Relaxed point defects in BaPtSi (P213)

Each is one defect in a periodic cell, named by the atoms that it adds and removes. Nearby atoms may have rearranged, and its site needn't be the most stable one. Unless it was free, the lattice is the bulk crystal's, which may come from another functional.

One Ba vacancy (Ba15Pt16Si16), relaxed in r2SCAN:
47
Lattice="6.6774 -6.6774 -6.6774 6.6774 6.6774 -6.6774 6.6774 6.6774 6.6774" pbc="T T T"
Si 11.031 0.995 -11.017
Pt 12.701 0.627 -9.353
Si 14.374 2.302 -9.015
Ba 10.937 2.415 -7.607
Pt 13.996 3.957 -7.321
Pt 10.679 6.024 -6.051
Pt 10.635 -0.644 -6.036
Pt 17.31 6.041 -6.045
Ba 7.578 0.915 -5.756
Si 8.979 -2.337 -5.658
Si 15.669 4.342 -5.661
Si 9.015 4.353 -5.682
Si 11.02 1.016 -4.364
Si 11.018 7.697 -4.376
Ba 5.804 -2.512 -4.3
Si 4.36 1.022 -4.346
Ba 12.426 4.26 -4.263
Ba 5.82 4.351 -4.281
Pt 9.384 2.714 -3.976
Pt 16.056 2.707 -3.963
Pt 16.069 9.379 -3.971
Pt 6.054 0.634 -2.706
Pt 12.719 0.632 -2.722
Pt 12.711 7.319 -2.72
Ba 9.055 5.804 -2.512
Ba 9.109 -0.932 -2.434
Ba 15.77 5.748 -2.418
Ba 2.397 -0.858 -2.327
Si 7.699 2.331 -2.317
Si 14.35 2.337 -2.324
Si 14.371 8.991 -2.335
Si 5.674 -1.032 -1.034
Si 5.645 5.644 -1.004
Si 12.321 5.674 -1.032
Ba 4.165 2.377 -0.874
Ba 11.028 2.397 -0.858
Ba 10.92 9.109 -0.932
Pt 13.982 4.002 -0.653
Pt 7.311 3.972 -0.624
Pt 13.987 10.633 -0.636
Pt 10.649 6.054 0.634
Ba 7.593 0.922 0.9
Ba 7.599 7.578 0.915
Si 9.008 4.36 1.022
Ba 5.745 4.243 2.432
Pt 2.667 2.667 2.667
Si 5.72 5.72 5.72

One Pt vacancy (Ba16Pt15Si16), relaxed in r2SCAN:
47
Lattice="6.6774 -6.6774 -6.6774 6.6774 6.6774 -6.6774 6.6774 6.6774 6.6774" pbc="T T T"
Pt 12.697 0.607 -9.375
Si 14.303 2.258 -8.886
Si 12.32 -1.02 -7.685
Si 12.347 5.643 -7.697
Ba 10.897 2.414 -7.562
Pt 13.989 3.964 -7.292
Pt 10.657 6.02 -6.07
Pt 17.334 6.051 -6.053
Pt 10.641 -0.615 -6.044
Ba 7.558 0.941 -5.773
Si 8.936 -2.208 -5.729
Si 8.991 4.361 -5.656
Si 15.682 4.367 -5.661
Si 11.044 1.017 -4.35
Si 11.146 7.626 -4.419
Si 17.716 7.699 -4.364
Ba 12.47 4.219 -4.264
Ba 5.772 4.254 -4.257
Ba 5.74 -2.425 -4.23
Pt 9.389 2.702 -3.971
Pt 16.062 2.712 -3.975
Pt 16.057 9.384 -3.966
Pt 6.045 0.627 -2.705
Pt 12.728 0.624 -2.698
Pt 12.74 7.311 -2.713
Ba 9.076 -0.93 -2.471
Ba 15.769 5.793 -2.458
Ba 9.125 5.74 -2.425
Si 7.695 2.315 -2.317
Si 14.376 2.313 -2.317
Si 14.372 9.004 -2.311
Si 12.335 5.67 -1.035
Ba 4.252 2.447 -0.937
Ba 10.932 2.42 -0.905
Ba 10.884 9.076 -0.93
Pt 13.962 3.98 -0.658
Pt 7.305 3.973 -0.632
Pt 13.979 10.657 -0.626
Pt 10.65 6.045 0.627
Ba 7.619 0.904 0.881
Ba 7.582 7.558 0.941
Si 8.992 4.36 1.018
Ba 1.067 1.067 1.067
Si 11.037 7.695 2.315
Ba 5.748 4.206 2.399
Ba 9.098 5.772 4.254
Si 5.675 5.675 5.675

One Si vacancy (Ba16Pt16Si15), relaxed in r2SCAN:
47
Lattice="6.6774 -6.6774 -6.6774 6.6774 6.6774 -6.6774 6.6774 6.6774 6.6774" pbc="T T T"
Si 11.081 1.125 -11.004
Pt 12.742 0.643 -9.375
Ba 9.127 -0.911 -9.113
Si 14.387 2.326 -9.006
Ba 10.919 2.45 -7.588
Pt 7.32 -2.697 -7.29
Pt 13.955 3.963 -7.326
Pt 7.517 3.74 -7.231
Pt 10.641 -0.648 -6.077
Pt 10.657 6.065 -6.035
Ba 7.587 0.873 -5.766
Pt 17.094 6.124 -5.838
Si 15.638 4.278 -5.689
Si 9.003 -2.328 -5.645
Si 9.028 4.404 -5.553
Si 10.955 0.988 -4.394
Si 11.026 7.71 -4.352
Ba 5.76 4.252 -4.29
Ba 5.789 -2.408 -4.246
Ba 12.444 4.242 -4.228
Pt 9.382 2.704 -3.937
Pt 12.802 0.839 -2.938
Pt 6.043 0.624 -2.715
Pt 12.707 7.278 -2.714
Ba 9.118 -0.895 -2.355
Ba 9.108 5.789 -2.408
Si 14.343 8.961 -2.4
Si 7.69 2.309 -2.315
Si 14.48 2.351 -2.274
Si 5.636 -1.018 -1.031
Si 5.659 5.647 -1.042
Si 12.324 5.636 -1.018
Ba 4.269 2.431 -0.889
Ba 10.93 2.387 -0.917
Ba 10.999 9.118 -0.895
Pt 7.301 3.962 -0.634
Pt 10.64 6.043 0.624
Ba 0.838 0.838 0.838
Ba 7.55 0.912 0.909
Ba 7.589 7.587 0.873
Si 8.987 4.362 1.013
Si 11.04 7.69 2.309
Ba 5.783 4.322 2.441
Pt 2.71 2.71 2.71
Pt 9.381 2.741 2.704
Pt 9.418 9.382 2.704
Ba 9.065 5.76 4.252
